Relaxed structures from a DFT study of Al-Re divacancy in Al6Re (Cmcm)

They can include metastable forms and reference structures, such as a clean host or a free molecule. Learned potentials proposed many of the starting structures, and made any amorphous part.

A periodic cell (Al95Re15), relaxed in r2SCAN:
110
Lattice="0 13.1459 0 -7.59 6.573 -8.9986 -7.59 -6.573 8.9986" pbc="T T T"
Al -7.59 12.214 -8.236
Al -7.59 18.87 -8.199
Re -7.59 10.138 -6.791
Al -8.944 14.505 -6.763
Al -6.235 14.505 -6.763
Re -7.59 16.72 -6.769
Al -8.964 7.935 -6.703
Al -6.216 7.935 -6.703
Al -7.589 5.723 -5.461
Al -7.59 12.312 -5.496
Al -8.907 3.303 -4.497
Al -6.272 3.303 -4.497
Al -10.051 6.545 -4.5
Al -5.128 6.545 -4.499
Al -8.908 9.871 -4.505
Al -6.272 9.871 -4.505
Al -10.067 13.136 -4.509
Al -5.113 13.136 -4.509
Al -11.428 4.138 -3.604
Al -3.752 4.138 -3.604
Al -7.59 7.426 -3.581
Al -11.341 10.746 -3.585
Al -3.838 10.747 -3.586
Al -7.59 13.984 -3.578
Al -12.744 1.896 -2.265
Al -2.435 1.896 -2.266
Al -8.963 5.186 -2.251
Al -6.217 5.186 -2.252
Re -11.38 6.284 -2.257
Re -3.8 6.284 -2.257
Al -12.77 8.481 -2.323
Al -2.409 8.481 -2.323
Al -9.989 1.908 -2.234
Al -5.191 1.908 -2.234
Re -7.59 2.985 -2.239
Al -10.011 8.497 -2.226
Al -5.168 8.497 -2.226
Re -7.59 9.574 -2.238
Al -8.952 11.778 -2.241
Al -6.227 11.778 -2.241
Re -11.362 12.864 -2.24
Re -3.818 12.864 -2.24
Al -11.449 4.113 -0.951
Al -3.731 4.113 -0.951
Al -7.59 0.822 -0.869
Al -7.589 7.438 -0.879
Al -11.409 10.732 -0.915
Al -3.771 10.732 -0.915
Al -12.73 0.086 -0.016
Al -2.449 0.087 -0.016
Al -13.83 3.179 -0.02
Al -1.35 3.178 -0.02
Al -8.913 3.305 0.011
Al -6.267 3.305 0.011
Al -10.064 6.519 0
Al -5.115 6.519 0.001
Al -12.725 6.611 -0.039
Al -2.455 6.612 -0.039
Al -13.861 9.81 -0.02
Al -1.319 9.81 -0.02
Al -8.907 9.918 0.027
Al -6.273 9.918 0.027
Al -10.052 13.108 0.028
Al -5.127 13.107 0.028
Al -11.368 8.985 0.871
Al -3.812 8.986 0.872
Al -11.325 2.452 0.972
Al -3.856 2.452 0.972
Al -7.59 5.712 0.98
Al -7.59 -0.801 1.144
Al -12.762 4.645 2.232
Al -2.417 4.645 2.232
Re -11.411 6.856 2.229
Re -3.769 6.856 2.23
Al -8.974 7.908 2.215
Al -6.206 7.908 2.215
Al -12.772 11.239 2.173
Al -2.408 11.239 2.173
Re -11.382 0.283 2.264
Re -3.798 0.284 2.263
Al -8.962 1.368 2.265
Al -6.218 1.367 2.264
Re -7.59 3.578 2.29
Al -10.004 4.691 2.282
Al -5.176 4.691 2.283
Re -7.59 10.109 2.317
Al -10.004 11.213 2.354
Al -5.176 11.213 2.354
Al -11.471 9.019 3.516
Al -3.708 9.019 3.516
Al -11.377 2.416 3.631
Al -3.802 2.416 3.631
Al -7.59 5.852 3.765
Al -7.59 -1.218 4.096
Al -10.049 0.002 4.512
Al -5.13 0.004 4.512
Al -8.944 3.504 4.52
Al -6.236 3.504 4.52
Al -10.018 6.656 4.528
Al -5.162 6.656 4.528
Al -8.973 9.607 4.513
Al -6.207 9.606 4.513
Al -7.59 1.19 4.937
Al -8.981 -1.518 6.724
Al -6.198 -1.517 6.723
Re -7.59 3.012 6.724
Al -8.956 5.271 6.771
Al -6.223 5.272 6.771
Al -7.59 -5.627 7.841
Al -7.59 0.772 7.885

A periodic cell (Al95Re15), relaxed in r2SCAN:
110
Lattice="0 13.1459 0 -7.59 6.573 -8.9986 -7.59 -6.573 8.9986" pbc="T T T"
Al -7.589 12.196 -8.252
Al -7.589 18.899 -8.341
Re -7.589 10.125 -6.808
Re -7.589 16.715 -6.763
Al -8.967 7.92 -6.741
Al -6.211 7.92 -6.742
Al -8.947 14.5 -6.748
Al -6.231 14.5 -6.748
Al -7.588 5.748 -5.522
Al -7.589 12.3 -5.511
Al -8.907 3.305 -4.494
Al -6.27 3.306 -4.494
Al -10.052 6.541 -4.509
Al -5.125 6.541 -4.509
Al -8.906 9.869 -4.524
Al -6.272 9.869 -4.524
Al -10.062 13.138 -4.512
Al -5.116 13.137 -4.512
Al -7.589 7.405 -3.578
Al -11.35 10.738 -3.571
Al -3.828 10.737 -3.571
Al -7.589 13.99 -3.594
Al -11.435 4.097 -3.545
Al -3.744 4.098 -3.546
Re -11.377 6.285 -2.261
Re -3.8 6.285 -2.261
Al -12.768 8.482 -2.316
Al -2.41 8.482 -2.316
Re -7.589 9.577 -2.257
Al -8.953 11.78 -2.25
Al -6.225 11.78 -2.25
Al -12.739 1.906 -2.204
Al -9.988 1.908 -2.241
Al -5.191 1.908 -2.241
Al -2.44 1.906 -2.205
Re -7.589 2.984 -2.232
Al -8.961 5.188 -2.232
Al -6.217 5.188 -2.232
Al -10.009 8.498 -2.234
Al -5.169 8.498 -2.234
Re -11.363 12.865 -2.245
Re -3.815 12.865 -2.245
Al -7.589 0.814 -0.887
Al -11.443 4.158 -0.892
Al -3.735 4.158 -0.892
Al -7.589 7.469 -0.873
Al -11.398 10.743 -0.899
Al -3.78 10.744 -0.899
Al -12.75 0.118 -0.02
Al -2.428 0.119 -0.02
Al -13.816 3.151 -0.021
Al -1.362 3.151 -0.021
Al -8.912 3.296 0.014
Al -6.266 3.295 0.014
Al -10.06 6.532 -0.009
Al -5.118 6.532 -0.009
Al -12.727 6.606 -0.033
Al -2.451 6.606 -0.033
Al -13.863 9.805 -0.005
Al -1.315 9.805 -0.004
Al -8.908 9.928 0.008
Al -6.27 9.928 0.009
Al -10.059 13.107 0.025
Al -5.119 13.107 0.025
Al -7.589 5.682 0.905
Al -11.37 8.983 0.869
Al -3.809 8.983 0.869
Al -11.319 2.441 0.967
Al -3.86 2.441 0.968
Al -7.589 -0.786 1.13
Al -12.784 11.261 2.146
Al -2.395 11.261 2.146
Al -12.758 4.641 2.184
Al -2.42 4.641 2.185
Re -11.388 6.857 2.237
Re -3.79 6.858 2.237
Al -8.966 7.928 2.17
Al -6.212 7.929 2.17
Re -11.362 0.285 2.269
Re -3.816 0.285 2.269
Al -8.957 1.373 2.289
Al -6.221 1.373 2.289
Re -7.589 3.583 2.293
Al -10.008 4.674 2.262
Al -5.17 4.675 2.263
Re -7.589 10.124 2.299
Al -10.004 11.22 2.311
Al -5.175 11.221 2.311
Al -11.462 9.028 3.518
Al -3.716 9.028 3.518
Al -11.379 2.423 3.624
Al -3.799 2.423 3.624
Al -7.589 5.815 3.617
Al -7.589 -1.195 4.068
Al -10.053 0.003 4.516
Al -5.125 0.004 4.516
Al -8.945 3.497 4.533
Al -6.233 3.496 4.533
Al -10.03 6.623 4.525
Al -5.148 6.624 4.526
Al -8.96 9.638 4.511
Al -6.219 9.637 4.512
Al -7.589 1.181 4.969
Al -7.59 7.485 5.708
Al -8.98 -1.513 6.71
Al -6.198 -1.513 6.71
Re -7.589 3.013 6.74
Al -8.953 5.271 6.831
Al -6.225 5.271 6.83
Al -7.589 0.771 7.888

A periodic cell (Al95Re15), relaxed in r2SCAN:
110
Lattice="0 13.1459 0 -7.59 6.573 -8.9986 -7.59 -6.573 8.9986" pbc="T T T"
Al -7.589 18.915 -8.326
Al -7.589 12.157 -8.245
Re -7.59 10.106 -6.794
Al -8.941 14.502 -6.766
Al -6.238 14.502 -6.765
Re -7.589 16.721 -6.76
Al -8.967 7.899 -6.74
Al -6.212 7.9 -6.738
Al -7.59 5.741 -5.508
Al -7.59 12.286 -5.503
Al -8.91 3.322 -4.497
Al -6.269 3.323 -4.495
Al -10.052 6.544 -4.51
Al -5.126 6.542 -4.511
Al -8.91 9.865 -4.513
Al -6.269 9.868 -4.513
Al -10.059 13.119 -4.515
Al -5.12 13.117 -4.515
Al -11.443 4.147 -3.583
Al -3.734 4.146 -3.582
Al -7.589 7.416 -3.596
Al -11.369 10.74 -3.608
Al -3.809 10.741 -3.609
Al -7.589 13.991 -3.606
Al -12.672 1.897 -2.253
Al -9.96 1.894 -2.251
Al -5.219 1.893 -2.252
Al -2.507 1.897 -2.25
Re -7.589 2.993 -2.252
Al -8.963 5.192 -2.253
Al -6.216 5.192 -2.25
Re -11.369 6.304 -2.251
Re -3.81 6.304 -2.252
Al -12.741 8.516 -2.252
Al -10.005 8.505 -2.251
Al -5.174 8.505 -2.252
Al -2.438 8.516 -2.251
Re -7.589 9.567 -2.252
Al -8.951 11.774 -2.252
Al -6.228 11.774 -2.251
Re -11.369 12.857 -2.252
Re -3.81 12.857 -2.251
Al -7.59 0.845 -0.897
Al -11.445 4.146 -0.921
Al -3.736 4.147 -0.92
Al -7.59 7.416 -0.907
Al -11.37 10.741 -0.894
Al -3.81 10.74 -0.894
Al -12.752 0.074 -0.03
Al -2.426 0.071 -0.029
Al -13.799 3.142 0.033
Al -1.38 3.146 0.033
Al -8.91 3.324 -0.008
Al -6.269 3.322 -0.007
Al -10.053 6.542 0.008
Al -5.127 6.544 0.007
Al -12.716 6.618 -0.014
Al -2.463 6.615 -0.014
Al -13.845 9.869 0.007
Al -8.91 9.868 0.01
Al -6.269 9.865 0.01
Al -1.333 9.871 0.007
Al -10.059 13.117 0.012
Al -5.12 13.119 0.012
Al -11.376 8.979 0.88
Al -3.802 8.979 0.88
Al -11.3 2.433 0.957
Al -3.878 2.432 0.957
Al -7.589 5.741 1.005
Al -7.589 12.286 0.999
Al -12.747 4.63 2.227
Al -2.432 4.63 2.228
Re -11.413 6.849 2.234
Re -3.766 6.849 2.234
Al -8.967 7.9 2.235
Al -6.212 7.9 2.237
Al -12.783 11.264 2.159
Al -2.395 11.263 2.162
Re -11.356 0.276 2.261
Re -3.823 0.276 2.262
Al -8.941 1.356 2.262
Al -6.238 1.356 2.263
Re -7.59 3.575 2.256
Al -9.986 4.691 2.336
Al -5.194 4.69 2.334
Re -7.59 10.106 2.291
Al -10.022 11.203 2.268
Al -5.157 11.203 2.268
Al -11.469 9.006 3.539
Al -3.711 9.005 3.539
Al -11.393 2.406 3.616
Al -3.788 2.406 3.616
Al -7.59 -0.988 3.742
Al -7.59 5.77 3.822
Al -10.053 0.044 4.51
Al -5.126 0.041 4.509
Al -8.924 3.297 4.488
Al -6.256 3.3 4.489
Al -10.017 6.646 4.525
Al -5.163 6.643 4.525
Al -8.97 9.716 4.462
Al -6.209 9.72 4.463
Al -7.589 0.93 5.371
Al -7.589 -3.668 6.747
Al -8.979 -1.294 6.747
Al -6.2 -1.294 6.747
Re -7.589 3.047 6.747
Al -9.043 5.178 6.747
Al -6.136 5.178 6.749
Al -7.59 0.93 8.123

A periodic cell (Al95Re15), relaxed in r2SCAN:
110
Lattice="0 13.1459 0 -7.59 6.573 -8.9986 -7.59 -6.573 8.9986" pbc="T T T"
Al -7.59 12.271 -8.172
Al -7.591 18.845 -8.2
Re -7.59 10.143 -6.764
Re -7.591 16.729 -6.774
Al -8.958 7.935 -6.74
Al -6.223 7.935 -6.74
Al -8.957 14.513 -6.699
Al -6.224 14.514 -6.699
Al -7.591 5.741 -5.475
Al -7.591 12.287 -5.441
Al -8.912 3.308 -4.5
Al -6.269 3.308 -4.5
Al -10.061 6.576 -4.502
Al -5.12 6.575 -4.502
Al -8.915 9.875 -4.496
Al -6.266 9.875 -4.496
Al -10.065 13.107 -4.507
Al -5.117 13.108 -4.507
Al -11.396 4.172 -3.607
Al -3.786 4.171 -3.606
Al -7.59 7.429 -3.587
Al -11.419 10.698 -3.573
Al -3.763 10.699 -3.573
Al -7.591 14.012 -3.594
Al -12.81 1.883 -2.293
Al -2.371 1.883 -2.293
Re -7.591 3.009 -2.251
Al -8.963 5.205 -2.255
Al -6.219 5.205 -2.255
Re -11.383 6.298 -2.252
Re -3.798 6.298 -2.252
Al -12.78 8.49 -2.252
Al -2.402 8.49 -2.252
Al -8.958 11.772 -2.253
Al -6.223 11.773 -2.253
Re -11.378 12.859 -2.255
Re -3.804 12.859 -2.255
Al -10.028 1.936 -2.243
Al -5.153 1.937 -2.243
Al -10.005 8.496 -2.239
Al -5.176 8.495 -2.239
Re -7.59 9.566 -2.242
Al -7.591 0.871 -0.89
Al -11.398 4.155 -0.922
Al -3.783 4.155 -0.922
Al -7.59 7.412 -0.893
Al -11.449 10.7 -0.942
Al -3.733 10.701 -0.942
Al -13.863 3.222 -0.01
Al -1.317 3.221 -0.01
Al -8.909 3.327 0.003
Al -6.272 3.327 0.003
Al -10.061 6.558 0.009
Al -5.12 6.558 0.009
Al -12.733 6.653 -0.02
Al -2.448 6.653 -0.02
Al -13.823 9.832 -0.001
Al -1.359 9.832 -0.001
Al -8.916 9.885 0.007
Al -6.265 9.885 0.007
Al -10.059 13.102 0.004
Al -5.122 13.102 0.004
Al -12.726 13.16 -0.024
Al -2.455 13.16 -0.024
Al -11.373 2.409 0.869
Al -3.809 2.409 0.869
Al -11.329 9.032 0.967
Al -3.853 9.032 0.967
Al -7.591 12.293 0.973
Al -7.591 5.761 1.063
Al -8.957 1.363 2.185
Al -6.224 1.363 2.185
Al -12.768 4.661 2.172
Al -2.413 4.66 2.171
Re -11.402 6.861 2.241
Re -3.779 6.86 2.241
Re -11.379 0.286 2.252
Re -3.802 0.286 2.252
Re -7.591 3.572 2.281
Al -10.001 4.673 2.266
Al -5.18 4.673 2.267
Al -8.954 7.912 2.258
Al -6.227 7.912 2.258
Re -7.59 10.131 2.272
Al -12.755 11.233 2.253
Al -2.427 11.233 2.252
Al -9.997 11.23 2.353
Al -5.184 11.23 2.353
Al -11.44 2.461 3.521
Al -3.741 2.461 3.52
Al -11.398 8.974 3.627
Al -3.783 8.974 3.628
Al -7.59 -0.919 3.717
Al -7.591 5.681 3.923
Al -10.037 0.092 4.516
Al -5.144 0.093 4.516
Al -8.952 3.244 4.482
Al -6.23 3.244 4.482
Al -10.029 6.596 4.517
Al -5.153 6.595 4.517
Al -8.891 9.716 4.521
Al -6.29 9.717 4.521
Al -7.591 1.015 5.426
Al -8.98 -1.358 6.745
Al -6.201 -1.357 6.746
Al -8.986 5.075 6.688
Al -6.197 5.075 6.689
Re -7.59 -3.529 6.764
Al -7.591 7.305 7.774
Al -7.591 1.016 8.071

A periodic cell (Al95Re15), relaxed in r2SCAN:
110
Lattice="0 13.1459 0 -7.59 6.573 -8.9986 -7.59 -6.573 8.9986" pbc="T T T"
Al -7.589 12.306 -8.106
Al -7.589 18.846 -8.109
Re -7.589 10.151 -6.758
Al -8.956 7.945 -6.747
Al -6.221 7.945 -6.747
Al -8.961 14.512 -6.744
Al -6.217 14.512 -6.745
Re -7.589 16.709 -6.749
Al -7.589 5.705 -5.406
Al -7.589 12.287 -5.413
Al -10.063 6.609 -4.493
Al -5.114 6.61 -4.493
Al -8.914 9.844 -4.504
Al -6.264 9.843 -4.504
Al -10.059 13.14 -4.498
Al -5.118 13.14 -4.498
Al -8.91 16.41 -4.501
Al -6.268 16.409 -4.5
Al -11.371 4.171 -3.629
Al -3.806 4.172 -3.631
Al -7.589 7.43 -3.559
Al -11.329 10.683 -3.522
Al -3.848 10.682 -3.521
Al -7.589 13.976 -3.526
Al -12.772 1.914 -2.355
Al -2.405 1.914 -2.355
Al -10.014 1.91 -2.255
Al -5.164 1.911 -2.255
Al -8.956 5.203 -2.3
Al -6.222 5.203 -2.301
Al -12.769 8.47 -2.268
Al -2.409 8.47 -2.267
Al -8.956 11.782 -2.261
Al -6.222 11.782 -2.26
Re -11.39 12.858 -2.253
Re -3.788 12.859 -2.253
Re -7.589 2.988 -2.226
Re -11.366 6.284 -2.242
Re -3.811 6.284 -2.242
Al -10.002 8.484 -2.172
Al -5.176 8.484 -2.172
Re -7.589 9.573 -2.236
Al -11.441 4.112 -0.969
Al -3.737 4.111 -0.97
Al -11.397 10.734 -0.871
Al -3.781 10.735 -0.869
Al -7.589 0.872 -0.801
Al -7.589 7.446 -0.828
Al -12.71 0.039 -0.005
Al -10.043 -0.016 0.023
Al -5.135 -0.014 0.023
Al -2.468 0.041 -0.005
Al -13.854 3.262 -0.008
Al -8.947 3.313 -0.001
Al -6.231 3.312 -0.001
Al -1.324 3.261 -0.008
Al -10.036 6.492 0.019
Al -5.142 6.491 0.019
Al -12.708 6.584 -0.01
Al -2.469 6.583 -0.01
Al -13.86 9.818 -0.005
Al -1.317 9.818 -0.005
Al -8.905 9.923 0.009
Al -6.273 9.922 0.008
Al -11.32 2.444 0.94
Al -3.857 2.445 0.941
Al -7.589 5.555 0.927
Al -11.371 8.99 0.922
Al -3.806 8.988 0.92
Al -7.589 -0.735 1.221
Al -12.765 4.649 2.238
Al -2.413 4.649 2.238
Re -7.589 10.1 2.234
Al -12.741 11.208 2.243
Al -2.437 11.208 2.241
Re -11.391 0.285 2.254
Re -3.786 0.285 2.254
Al -8.983 1.496 2.308
Al -6.195 1.496 2.309
Al -9.99 4.655 2.25
Al -5.188 4.655 2.251
Re -11.387 6.846 2.251
Re -3.791 6.846 2.251
Al -8.979 7.929 2.252
Al -6.199 7.929 2.252
Al -9.959 11.261 2.293
Al -5.218 11.261 2.292
Al -11.351 2.446 3.571
Al -3.827 2.445 3.572
Al -7.589 5.556 3.571
Al -11.374 8.971 3.607
Al -3.804 8.972 3.605
Al -8.889 -3.144 4.477
Al -6.288 -3.143 4.477
Al -10.027 -0.025 4.48
Al -5.151 -0.026 4.48
Al -8.95 3.326 4.515
Al -6.229 3.327 4.515
Al -10.035 6.478 4.482
Al -5.143 6.478 4.482
Al -7.589 0.888 5.074
Al -7.589 7.491 5.28
Re -7.589 -3.56 6.726
Al -8.952 -1.34 6.739
Al -6.226 -1.34 6.74
Re -7.589 2.998 6.715
Al -8.956 5.207 6.812
Al -6.222 5.207 6.812
Al -7.589 0.809 7.936
Al -7.589 -5.723 8.024

A periodic cell (Al95Re15), relaxed in r2SCAN:
110
Lattice="0 13.1459 0 -7.59 6.573 -8.9986 -7.59 -6.573 8.9986" pbc="T T T"
Al -7.583 12.31 -8.077
Al -7.583 18.897 -8.075
Al -8.945 7.957 -6.738
Al -6.221 7.957 -6.738
Re -7.583 10.162 -6.736
Al -8.956 14.549 -6.749
Al -6.21 14.549 -6.749
Re -7.583 16.75 -6.736
Al -7.583 5.766 -5.365
Al -7.583 12.297 -5.375
Al -8.906 3.284 -4.486
Al -6.26 3.285 -4.486
Al -10.046 6.628 -4.47
Al -5.12 6.628 -4.47
Al -8.9 9.818 -4.471
Al -6.266 9.818 -4.471
Al -10.058 13.218 -4.497
Al -5.108 13.217 -4.497
Al -11.361 10.75 -3.627
Al -3.804 10.75 -3.626
Al -11.318 4.138 -3.526
Al -3.848 4.138 -3.526
Al -7.583 14.026 -3.519
Al -7.583 7.391 -3.355
Al -12.756 1.944 -2.265
Al -2.41 1.944 -2.265
Al -12.765 8.496 -2.325
Al -2.4 8.496 -2.325
Al -8.967 11.827 -2.284
Al -6.199 11.828 -2.284
Re -11.404 12.88 -2.268
Re -3.762 12.88 -2.268
Al -9.998 1.899 -2.217
Al -5.168 1.899 -2.218
Re -7.583 3.014 -2.205
Al -8.956 5.223 -2.237
Al -6.21 5.223 -2.237
Re -11.375 6.306 -2.234
Re -3.791 6.306 -2.235
Re -7.583 9.627 -2.18
Al -9.997 8.522 -2.144
Al -5.169 8.522 -2.144
Al -11.465 10.716 -0.982
Al -3.701 10.717 -0.982
Al -11.369 4.173 -0.867
Al -3.797 4.173 -0.867
Al -7.583 0.735 -0.736
Al -7.583 7.807 -0.398
Al -12.697 0.025 -0.008
Al -2.47 0.025 -0.008
Al -8.939 3.075 0.024
Al -6.227 3.075 0.024
Al -13.856 3.292 -0.004
Al -1.31 3.292 -0.004
Al -12.711 6.617 0.001
Al -10.042 6.587 0.014
Al -5.124 6.587 0.014
Al -2.455 6.617 0.002
Al -13.855 9.859 0.004
Al -1.31 9.859 0.004
Al -8.966 10.128 0.015
Al -6.2 10.129 0.015
Al -10.011 13.082 0.03
Al -5.155 13.082 0.03
Al -7.583 5.386 0.421
Al -11.424 2.416 0.916
Al -3.742 2.416 0.916
Al -11.335 9.025 0.897
Al -3.831 9.025 0.897
Re -7.583 3.577 2.225
Al -9.991 4.682 2.175
Al -5.175 4.682 2.175
Re -11.382 6.879 2.244
Re -3.784 6.878 2.244
Al -8.975 8.109 2.227
Al -6.191 8.108 2.227
Al -10.019 11.267 2.235
Al -5.148 11.267 2.235
Re -11.402 0.299 2.261
Re -3.765 0.299 2.261
Al -8.95 1.317 2.277
Al -6.216 1.317 2.277
Al -12.751 4.666 2.275
Al -2.415 4.665 2.275
Al -12.774 11.254 2.267
Al -2.392 11.254 2.267
Al -7.583 -0.929 3.345
Al -7.583 5.82 3.381
Al -11.314 9.049 3.55
Al -3.852 9.049 3.55
Al -11.354 2.431 3.586
Al -3.813 2.43 3.586
Al -8.933 -3.163 4.481
Al -6.233 -3.163 4.481
Al -10.033 -0.07 4.485
Al -5.133 -0.07 4.485
Al -8.902 3.353 4.48
Al -6.264 3.353 4.48
Al -10.037 6.55 4.462
Al -5.128 6.55 4.462
Al -7.583 0.866 5.3
Al -7.583 7.52 5.263
Re -7.583 -3.549 6.709
Re -7.583 3.016 6.73
Al -8.937 5.23 6.737
Al -6.228 5.23 6.737
Al -8.957 -1.345 6.796
Al -6.209 -1.345 6.796
Al -7.583 -5.723 8.003
Al -7.583 0.866 8.039

A periodic cell (Al95Re15), relaxed in r2SCAN:
110
Lattice="0 13.1459 0 -7.59 6.573 -8.9986 -7.59 -6.573 8.9986" pbc="T T T"
Al -7.579 12.271 -8.101
Al -7.595 18.857 -8.092
Al -8.962 7.935 -6.748
Al -6.22 7.933 -6.748
Re -7.583 10.131 -6.748
Al -8.947 14.517 -6.749
Al -6.22 14.515 -6.748
Re -7.582 16.719 -6.748
Al -7.595 5.71 -5.404
Al -7.579 12.272 -5.396
Al -10.063 6.577 -4.496
Al -5.122 6.565 -4.494
Al -8.913 9.847 -4.497
Al -6.264 9.844 -4.497
Al -10.04 13.17 -4.489
Al -5.126 13.188 -4.492
Al -8.919 16.417 -4.518
Al -6.254 16.423 -4.499
Al -11.386 10.766 -3.659
Al -3.806 10.746 -3.618
Al -7.585 14.01 -3.564
Al -11.297 4.129 -3.545
Al -3.826 4.108 -3.519
Al -7.591 7.422 -3.546
Re -11.388 6.295 -2.251
Al -12.769 8.484 -2.305
Al -10.015 8.495 -2.256
Al -5.161 8.487 -2.252
Al -2.418 8.485 -2.315
Al -8.964 11.781 -2.297
Al -6.221 11.803 -2.31
Al -12.752 1.914 -2.246
Al -10.008 1.912 -2.182
Al -5.179 1.911 -2.193
Al -2.425 1.922 -2.242
Re -7.598 3.01 -2.243
Al -8.95 5.232 -2.243
Al -6.216 5.219 -2.226
Re -3.792 6.287 -2.25
Re -7.583 9.581 -2.231
Re -11.382 12.86 -2.248
Re -3.798 12.868 -2.247
Al -11.416 10.682 -0.979
Al -3.708 10.702 -0.953
Al -11.396 4.173 -0.88
Al -7.593 0.883 -0.832
Al -3.796 4.193 -0.839
Al -7.603 7.495 -0.839
Al -6.217 10.014 -0.059
Al -2.473 0.004 -0.002
Al -13.854 3.27 -0.001
Al -8.92 3.338 0.002
Al -6.265 3.299 0.007
Al -1.323 3.273 -0.001
Al -12.716 6.615 -0.006
Al -10.066 6.558 0.012
Al -2.45 6.597 -0.009
Al -1.329 9.845 0.02
Al -13.844 9.85 0.001
Al -8.921 9.859 0.031
Al -12.712 13.138 -0.004
Al -10.045 13.089 0.016
Al -5.153 13.075 0.01
Al -5.12 6.617 0.067
Al -11.389 2.412 0.904
Al -3.796 2.396 0.904
Al -7.593 5.747 0.932
Al -11.312 9.01 0.937
Al -7.613 12.147 0.935
Al -3.941 8.994 0.952
Re -11.392 0.284 2.25
Re -3.801 0.266 2.25
Al -8.986 1.375 2.25
Al -6.211 1.352 2.25
Re -7.585 3.574 2.25
Al -12.757 4.644 2.25
Al -2.4 4.636 2.25
Al -10.023 4.667 2.25
Al -5.156 4.697 2.25
Re -3.691 6.828 2.25
Re -11.409 6.854 2.25
Al -8.914 7.983 2.251
Al -12.76 11.228 2.25
Al -9.996 11.245 2.25
Al -5.203 11.231 2.25
Al -2.424 11.209 2.251
Al -3.941 8.994 3.548
Al -7.613 -0.998 3.566
Al -11.39 2.412 3.597
Al -3.796 2.396 3.597
Al -7.594 5.746 3.57
Al -11.312 9.01 3.564
Al -5.12 6.617 4.434
Al -10.045 -0.056 4.485
Al -5.153 -0.071 4.491
Al -8.92 3.338 4.498
Al -6.265 3.299 4.494
Al -10.066 6.558 4.488
Al -8.921 9.86 4.469
Al -6.216 -3.131 4.56
Al -7.593 0.882 5.333
Al -7.603 7.496 5.338
Re -7.583 -3.565 6.732
Re -7.598 3.011 6.743
Al -8.95 5.233 6.744
Al -6.216 5.219 6.726
Al -8.964 -1.365 6.798
Al -6.221 -1.342 6.811
Al -7.592 -5.724 8.045
Al -7.585 0.865 8.066

A periodic cell (Al95Re15), relaxed in r2SCAN:
110
Lattice="0 13.1459 0 -7.59 6.573 -8.9986 -7.59 -6.573 8.9986" pbc="T T T"
Al -7.63 12.318 -8.07
Al -7.55 18.826 -8.08
Al -8.97 7.949 -6.817
Re -7.592 10.15 -6.758
Al -6.22 7.938 -6.733
Al -8.968 14.512 -6.726
Al -6.204 14.51 -6.738
Re -7.58 16.701 -6.738
Al -7.599 5.694 -5.408
Al -7.639 12.299 -5.422
Al -6.255 3.288 -4.479
Al -5.117 6.511 -4.494
Al -10.063 6.645 -4.506
Al -8.93 9.829 -4.522
Al -6.269 9.897 -4.505
Al -10.028 13.185 -4.483
Al -5.121 13.162 -4.483
Al -8.93 16.345 -4.505
Al -11.402 4.191 -3.684
Al -11.389 10.757 -3.689
Al -7.578 7.438 -3.614
Al -3.802 10.78 -3.635
Al -7.538 13.975 -3.52
Al -3.797 4.061 -3.39
Al -8.975 5.202 -2.31
Re -11.387 6.297 -2.264
Al -5.168 8.494 -2.319
Al -2.424 8.504 -2.341
Re -7.582 9.567 -2.254
Re -11.379 12.85 -2.266
Al -12.753 1.915 -2.215
Al -10.014 1.919 -2.199
Al -5.168 1.924 -2.209
Al -2.413 1.918 -2.224
Re -7.598 3 -2.242
Al -6.203 5.2 -2.208
Re -3.79 6.295 -2.224
Al -12.749 8.507 -2.243
Al -10.014 8.499 -2.233
Al -8.958 11.766 -2.238
Al -6.215 11.757 -2.236
Re -3.793 12.863 -2.212
Al -11.392 4.143 -0.952
Al -7.645 7.413 -0.956
Al -11.388 10.688 -0.965
Al -7.578 0.882 -0.855
Al -3.809 10.654 -0.938
Al -3.802 4.45 -0.49
Al -10.067 0.009 -0.002
Al -13.845 3.316 -0.002
Al -8.923 3.341 0.003
Al -6.264 3.277 0.016
Al -1.326 3.286 0.005
Al -12.708 6.563 0.003
Al -10.064 6.559 0.014
Al -2.423 6.746 -0.018
Al -5.175 6.765 0.037
Al -13.86 9.833 0.003
Al -8.899 9.835 0.007
Al -1.357 9.799 0.024
Al -5.158 12.962 0.022
Al -2.438 12.954 0.024
Al -12.704 13.141 -0.001
Al -6.252 9.779 0.06
Al -3.793 2.114 0.482
Al -11.382 2.443 0.928
Al -7.554 5.761 0.943
Al -11.358 8.997 0.922
Al -7.643 12.276 0.929
Al -3.834 8.91 0.977
Re -3.793 0.268 2.237
Al -6.218 1.366 2.183
Re -7.587 3.571 2.245
Al -5.183 4.808 2.205
Al -2.399 4.82 2.202
Re -11.389 0.279 2.251
Al -8.967 1.376 2.274
Al -12.758 4.668 2.266
Al -10.014 4.675 2.264
Re -11.394 6.869 2.265
Al -8.865 7.902 2.254
Re -7.643 10.188 2.257
Al -12.741 11.21 2.25
Al -10.006 11.24 2.253
Al -5.227 11.202 2.31
Al -2.42 11.185 2.304
Al -3.794 2.533 3.375
Al -7.527 5.761 3.541
Al -7.592 -0.878 3.606
Al -11.381 2.39 3.632
Al -3.82 8.843 3.6
Al -11.362 9.032 3.6
Al -6.263 9.702 4.436
Al -8.911 -3.295 4.51
Al -10.068 -0.048 4.506
Al -5.119 0.098 4.492
Al -6.25 3.24 4.471
Al -8.906 3.362 4.493
Al -10.056 6.587 4.501
Al -5.153 6.654 4.477
Al -7.604 0.895 5.356
Al -7.634 7.4 5.465
Al -6.204 -1.387 6.654
Re -7.599 3.002 6.749
Re -7.581 -3.582 6.754
Al -8.963 -1.38 6.782
Al -8.963 5.193 6.76
Al -6.208 5.198 6.76
Al -7.523 0.824 8.011
Al -7.595 -5.707 8.13
